Relaxed structures from a DFT study of these cases:
- the reaction RuO4 → RuO4* (in which the surface's Si-N bond parts) at a full inhibitor layer of CF3COOH (bound by CF3COOH + NH2* → C2O2F3* + NH3; 3.4 per nm²), less one molecule per cell, on amorphous Si3N4 with 4.3 NH2 and 4.3 NH per nm²
- RuO4 adsorbed on a full inhibitor layer of CF3COOH (bound by CF3COOH + NH2* → C2O2F3* + NH3; 3.4 per nm²), less one molecule per cell, on amorphous Si3N4 with 4.3 NH2 and 4.3 NH per nm²
- the reaction RuO4 → RuO4* (in which the surface's Si-N bond parts) at a full inhibitor layer of CF3COOH (bound by CF3COOH + NH2* → C2O2F3* + NH3; 3.4 per nm²) on amorphous Si3N4 with 4.3 NH2 and 4.3 NH per nm²
- RuO4 adsorbed on a full inhibitor layer of CF3COOH (bound by CF3COOH + NH2* → C2O2F3* + NH3; 3.4 per nm²) on amorphous Si3N4 with 4.3 NH2 and 4.3 NH per nm²

They can include metastable forms and reference structures, such as a clean host or a free molecule. Learned potentials proposed many of the starting structures, and made any amorphous part.

A slab (C6F9H22N43O10RuSi31), relaxed in r2SCAN+rVV10 with the first 39 atoms held:
122
Lattice="10.7284 0 0 0.5929 10.8538 0 0 0 25" pbc="T T F"
H 2.188 4.547 6
H 5.754 2.33 6.18
H 10.494 4.261 6.169
H 3.997 7.335 6.398
H 6.981 8.052 6.418
H 3.483 2.948 6.589
H 6.258 10.457 6.727
H 5.228 4.859 6.786
Si 1.007 4.577 6.898
H 1.956 8.568 7.009
H 10.335 1.802 7.179
N 3.734 6.919 7.282
Si 5.192 1.868 7.478
N 3.711 2.662 7.536
N 8.811 6.255 7.483
H 2.967 10.382 7.474
N 5.474 0.144 7.553
H 8.732 0.884 7.606
H 11.187 8.916 7.608
N 0.959 6.191 7.706
Si 7.428 7.49 7.714
N 8.138 0.096 7.828
Si 4.791 5.75 7.882
Si 2.231 7.385 7.867
N 10.335 8.554 8.019
N 1.193 3.546 8.275
Si 10.277 6.88 8.401
N 3.258 10.443 8.433
Si 10.619 2.415 8.501
N 6.178 6.616 8.522
Si 6.697 0.455 8.707
N 6.376 2.136 8.839
Si 2.889 3.427 8.774
Si 9.291 9.658 8.783
Si 8.696 4.95 8.914
N 7.897 8.588 8.904
N 9.094 3.269 8.985
N 3.942 4.813 9.137
N 2.371 7.853 9.543
Si 2.262 0.796 9.612
N 0.541 1.136 9.556
Si 3.482 9.264 9.636
Si 7.498 3.026 9.848
N 9.802 5.957 9.791
N 7.274 4.74 9.893
N 3.083 2.26 9.989
N 4.977 8.64 10.032
Si 6.638 8.917 10.036
Si 6.419 6.195 10.212
N 7.1 10.529 10.342
N 9.642 10.517 10.314
Si 3.928 5.099 10.825
N 3.419 10.565 10.809
Si 10.526 0.256 10.889
Si 1.951 7.081 11.106
N 7.053 7.579 11.073
N 5.009 6.294 11.245
N 2.297 5.349 11.276
N 7.794 2.46 11.465
Si 10.028 5.755 11.46
Si 8.418 10.347 11.512
Si 3.682 2.445 11.602
N 4.656 3.794 11.592
Si 4.682 7.945 11.639
N 0.96 9.673 11.609
N 10.516 4.12 11.843
N 11.098 7.062 11.753
N 4.747 1.26 12.215
N 3.021 7.993 12.153
N 10.499 1.354 12.255
Si 9.423 2.755 12.307
Si 1.446 4.223 12.294
Si 4.38 10.707 12.261
Si 10.628 8.578 12.442
N 8.944 8.863 12.372
N 2.221 2.698 12.538
H 5.012 4.071 12.501
N 8.732 6.031 12.544
Si 7.934 7.503 12.494
Si 6.451 1.776 12.576
N 5.271 9.272 12.613
N 7.4 0.395 12.896
Si 2.125 9.362 12.857
Si 1.29 1.379 13.163
H 8.494 5.317 13.226
N 2.935 10.833 13.309
H 5.471 9.151 13.599
H 7.94 10.713 13.751
N 6.182 2.777 13.921
N 9.031 3.18 13.92
O 1.401 4.87 13.891
O 7.019 7.614 13.926
N 0.845 8.817 13.879
H 6.819 3.506 14.208
O 3.629 5.116 14.215
H 5.247 2.917 14.276
H 9.771 3.657 14.42
H 8.653 2.461 14.527
C 2.489 5.112 14.597
O 0.774 1.706 14.737
H 0.924 8.187 14.662
O 7.015 5.539 14.844
C 6.734 6.703 14.844
O 5.143 0.201 15.325
F 4.806 7.896 15.543
C 1.598 1.949 15.745
O 2.752 2.27 15.68
C 5.955 7.361 16.005
O 7.7 0.976 16.059
C 2.13 5.462 16.06
F 1.818 6.776 16.133
Ru 6.072 0.973 16.51
F 1.062 4.773 16.49
F 6.682 8.357 16.538
O 5.525 2.531 16.811
F 3.145 5.23 16.872
F 5.671 6.488 16.95
C 0.862 1.74 17.087
F 10.398 2.352 17.086
F 0.656 0.428 17.275
O 5.931 0.096 17.936
F 1.58 2.206 18.1

A slab (C6F9H22N43O6Si31), relaxed in r2SCAN+rVV10 with the first 39 atoms held:
117
Lattice="10.7284 0 0 0.5929 10.8538 0 0 0 25" pbc="T T F"
H 2.188 4.547 6
H 5.754 2.33 6.18
H 10.494 4.261 6.169
H 3.997 7.335 6.398
H 6.981 8.052 6.418
H 3.483 2.948 6.589
H 6.258 10.457 6.727
H 5.228 4.859 6.786
Si 1.007 4.577 6.898
H 1.956 8.568 7.009
H 10.335 1.802 7.179
N 3.734 6.919 7.282
Si 5.192 1.868 7.478
N 3.711 2.662 7.536
N 8.811 6.255 7.483
H 2.967 10.382 7.474
N 5.474 0.144 7.553
H 8.732 0.884 7.606
H 11.187 8.916 7.608
N 0.959 6.191 7.706
Si 7.428 7.49 7.714
N 8.138 0.096 7.828
Si 4.791 5.75 7.882
Si 2.231 7.385 7.867
N 10.335 8.554 8.019
N 1.193 3.546 8.275
Si 10.277 6.88 8.401
N 3.258 10.443 8.433
Si 10.619 2.415 8.501
N 6.178 6.616 8.522
Si 6.697 0.455 8.707
N 6.376 2.136 8.839
Si 2.889 3.427 8.774
Si 9.291 9.658 8.783
Si 8.696 4.95 8.914
N 7.897 8.588 8.904
N 9.094 3.269 8.985
N 3.942 4.813 9.137
N 2.371 7.853 9.543
Si 2.261 0.796 9.613
N 0.54 1.14 9.564
Si 3.48 9.264 9.638
Si 7.497 3.028 9.849
N 9.806 5.955 9.788
N 7.271 4.739 9.886
N 3.087 2.256 9.986
N 4.976 8.646 10.042
Si 6.637 8.916 10.035
Si 6.415 6.193 10.212
N 7.098 10.528 10.343
N 9.64 10.526 10.315
Si 3.929 5.095 10.825
N 3.416 10.566 10.811
Si 10.525 0.257 10.897
Si 1.948 7.082 11.106
N 7.047 7.579 11.071
N 5.005 6.294 11.237
N 2.295 5.349 11.267
N 7.796 2.467 11.473
Si 10.031 5.752 11.454
Si 8.416 10.348 11.51
Si 3.687 2.443 11.599
N 4.661 3.789 11.581
Si 4.679 7.939 11.645
N 0.959 9.67 11.607
N 10.521 4.118 11.845
N 11.094 7.062 11.756
N 4.747 1.255 12.226
N 3.016 7.991 12.157
N 10.498 1.355 12.274
Si 9.426 2.763 12.307
Si 1.453 4.224 12.291
Si 4.378 10.701 12.262
Si 10.621 8.58 12.445
N 8.94 8.864 12.363
N 2.225 2.699 12.53
H 5.026 4.043 12.496
N 8.704 6.006 12.501
Si 7.938 7.498 12.48
Si 6.451 1.782 12.579
N 5.263 9.261 12.636
N 7.398 0.396 12.899
Si 2.119 9.361 12.862
Si 1.301 1.384 13.167
H 8.593 5.339 13.258
N 2.934 10.83 13.314
H 5.373 9.094 13.631
H 7.912 10.702 13.744
N 6.171 2.833 13.878
N 9.033 3.213 13.929
O 1.409 4.927 13.866
O 6.989 7.511 13.896
N 0.831 8.837 13.879
O 3.642 5.213 14.09
H 6.86 3.474 14.236
H 5.32 2.785 14.418
H 9.812 3.626 14.428
H 8.648 2.482 14.517
C 2.508 5.342 14.468
O 0.83 1.793 14.74
H 0.842 8.266 14.709
C 7.559 7.502 15.095
O 8.733 7.467 15.334
O 2.888 2.247 15.581
C 1.7 2.134 15.684
C 2.223 6.056 15.81
F 2.901 7.212 15.853
F 5.601 8.54 15.941
F 0.928 6.33 15.992
F 5.795 6.39 16.21
C 6.474 7.541 16.194
F 10.862 3.498 16.803
F 2.639 5.288 16.822
C 0.938 2.429 16.995
F 0.166 1.395 17.346
F 7.009 7.746 17.387
F 1.77 2.7 17.987

A slab (C6F9H22N43O6Si31), relaxed in r2SCAN+rVV10 with the first 39 atoms held:
117
Lattice="10.7284 0 0 0.5929 10.8538 0 0 0 25" pbc="T T F"
H 2.188 4.547 6
H 5.754 2.33 6.18
H 10.494 4.261 6.169
H 3.997 7.335 6.398
H 6.981 8.052 6.418
H 3.483 2.948 6.589
H 6.258 10.457 6.727
H 5.228 4.859 6.786
Si 1.007 4.577 6.898
H 1.956 8.568 7.009
H 10.335 1.802 7.179
N 3.734 6.919 7.282
Si 5.192 1.868 7.478
N 3.711 2.662 7.536
N 8.811 6.255 7.483
H 2.967 10.382 7.474
N 5.474 0.144 7.553
H 8.732 0.884 7.606
H 11.187 8.916 7.608
N 0.959 6.191 7.706
Si 7.428 7.49 7.714
N 8.138 0.096 7.828
Si 4.791 5.75 7.882
Si 2.231 7.385 7.867
N 10.335 8.554 8.019
N 1.193 3.546 8.275
Si 10.277 6.88 8.401
N 3.258 10.443 8.433
Si 10.619 2.415 8.501
N 6.178 6.616 8.522
Si 6.697 0.455 8.707
N 6.376 2.136 8.839
Si 2.889 3.427 8.774
Si 9.291 9.658 8.783
Si 8.696 4.95 8.914
N 7.897 8.588 8.904
N 9.094 3.269 8.985
N 3.942 4.813 9.137
N 2.371 7.853 9.543
Si 2.261 0.796 9.612
N 0.54 1.139 9.561
Si 3.48 9.264 9.635
Si 7.498 3.026 9.849
N 9.801 5.959 9.791
N 7.274 4.739 9.893
N 3.086 2.258 9.988
N 4.976 8.641 10.031
Si 6.637 8.916 10.035
Si 6.418 6.194 10.212
N 7.098 10.528 10.341
N 9.64 10.523 10.315
Si 3.93 5.097 10.826
N 3.414 10.563 10.808
Si 10.524 0.258 10.894
Si 1.951 7.081 11.103
N 7.052 7.578 11.073
N 5.009 6.294 11.242
N 2.296 5.349 11.269
N 7.793 2.462 11.471
Si 10.028 5.754 11.459
Si 8.415 10.346 11.51
Si 3.686 2.444 11.602
N 4.654 3.794 11.596
Si 4.679 7.943 11.635
N 0.96 9.671 11.604
N 10.518 4.115 11.829
N 11.098 7.062 11.752
N 4.747 1.255 12.22
N 3.018 7.993 12.151
N 10.498 1.354 12.268
Si 9.423 2.761 12.305
Si 1.447 4.22 12.283
Si 4.379 10.704 12.254
Si 10.626 8.579 12.436
N 8.944 8.86 12.365
N 2.222 2.7 12.532
H 5.025 4.045 12.509
N 8.733 6.029 12.544
Si 7.936 7.5 12.491
Si 6.452 1.778 12.582
N 5.268 9.269 12.613
N 7.393 0.387 12.897
Si 2.124 9.364 12.854
Si 1.296 1.383 13.166
H 8.506 5.308 13.225
N 2.936 10.831 13.311
H 5.453 9.129 13.598
H 7.927 10.702 13.749
N 6.171 2.8 13.897
N 9.03 3.224 13.908
O 1.377 4.902 13.864
O 7.036 7.633 13.93
N 0.838 8.83 13.874
H 6.779 3.542 14.205
O 3.573 5.362 14.167
H 5.301 2.755 14.407
H 9.789 3.649 14.426
H 8.565 2.554 14.508
C 2.422 5.369 14.514
O 0.819 1.772 14.74
H 0.887 8.249 14.696
O 6.93 5.552 14.821
C 6.714 6.729 14.841
O 2.864 2.249 15.596
F 5.123 8.323 15.629
C 1.681 2.091 15.697
C 2.024 5.968 15.886
F 0.703 6.159 16.003
C 6.031 7.418 16.044
F 2.623 7.154 16.053
F 5.429 6.539 16.825
F 6.958 8.073 16.759
F 10.754 3.283 16.892
F 2.42 5.153 16.865
C 0.915 2.278 17.027
F 0.237 1.168 17.341
F 1.737 2.572 18.021

A slab (C6F9H22N43O6Si31), relaxed in r2SCAN+rVV10 with the first 39 atoms held:
117
Lattice="10.7284 0 0 0.5929 10.8538 0 0 0 25" pbc="T T F"
H 2.188 4.547 6
H 5.754 2.33 6.18
H 10.494 4.261 6.169
H 3.997 7.335 6.398
H 6.981 8.052 6.418
H 3.483 2.948 6.589
H 6.258 10.457 6.727
H 5.228 4.859 6.786
Si 1.007 4.577 6.898
H 1.956 8.568 7.009
H 10.335 1.802 7.179
N 3.734 6.919 7.282
Si 5.192 1.868 7.478
N 3.711 2.662 7.536
N 8.811 6.255 7.483
H 2.967 10.382 7.474
N 5.474 0.144 7.553
H 8.732 0.884 7.606
H 11.187 8.916 7.608
N 0.959 6.191 7.706
Si 7.428 7.49 7.714
N 8.138 0.096 7.828
Si 4.791 5.75 7.882
Si 2.231 7.385 7.867
N 10.335 8.554 8.019
N 1.193 3.546 8.275
Si 10.277 6.88 8.401
N 3.258 10.443 8.433
Si 10.619 2.415 8.501
N 6.178 6.616 8.522
Si 6.697 0.455 8.707
N 6.376 2.136 8.839
Si 2.889 3.427 8.774
Si 9.291 9.658 8.783
Si 8.696 4.95 8.914
N 7.897 8.588 8.904
N 9.094 3.269 8.985
N 3.942 4.813 9.137
N 2.371 7.853 9.543
Si 2.261 0.797 9.611
N 0.539 1.137 9.557
Si 3.481 9.264 9.636
Si 7.497 3.026 9.85
N 9.801 5.958 9.791
N 7.274 4.74 9.893
N 3.083 2.259 9.99
N 4.978 8.642 10.032
Si 6.639 8.918 10.036
Si 6.418 6.195 10.212
N 7.099 10.53 10.342
N 9.641 10.521 10.315
Si 3.931 5.095 10.826
N 3.415 10.565 10.809
Si 10.524 0.259 10.891
Si 1.953 7.08 11.105
N 7.051 7.579 11.074
N 5.009 6.293 11.243
N 2.298 5.349 11.272
N 7.795 2.463 11.471
Si 10.03 5.756 11.46
Si 8.416 10.348 11.512
Si 3.685 2.444 11.603
N 4.658 3.791 11.589
Si 4.683 7.943 11.636
N 0.962 9.676 11.606
N 10.523 4.121 11.841
N 11.099 7.063 11.751
N 4.748 1.257 12.226
N 3.021 7.993 12.152
N 10.498 1.357 12.261
Si 9.426 2.762 12.306
Si 1.452 4.225 12.293
Si 4.379 10.705 12.255
Si 10.629 8.58 12.437
N 8.945 8.862 12.368
N 2.223 2.699 12.539
H 5.027 4.042 12.503
N 8.733 6.03 12.543
Si 7.936 7.502 12.492
Si 6.455 1.782 12.585
N 5.269 9.271 12.614
N 7.395 0.391 12.9
Si 2.126 9.362 12.855
Si 1.293 1.382 13.165
H 8.511 5.315 13.232
N 2.937 10.833 13.312
H 5.436 9.127 13.602
H 7.925 10.703 13.75
N 6.179 2.818 13.891
N 9.034 3.216 13.912
O 1.409 4.879 13.889
O 7.023 7.621 13.922
N 0.843 8.819 13.876
H 6.806 3.541 14.206
O 3.635 5.193 14.173
H 5.31 2.788 14.403
H 9.789 3.652 14.425
H 8.586 2.538 14.515
C 2.501 5.173 14.571
O 0.776 1.724 14.737
H 0.922 8.188 14.658
O 7.025 5.573 14.899
C 6.741 6.735 14.865
F 4.806 7.938 15.519
C 1.572 2.068 15.738
O 2.723 2.401 15.676
C 2.163 5.571 16.027
C 5.962 7.433 16.003
F 1.967 6.909 16.079
F 1.041 4.985 16.464
F 6.676 8.457 16.492
F 3.154 5.269 16.848
F 10.327 2.571 16.977
F 5.682 6.597 16.984
C 0.799 1.976 17.074
F 0.596 0.686 17.381
F 1.478 2.546 18.059
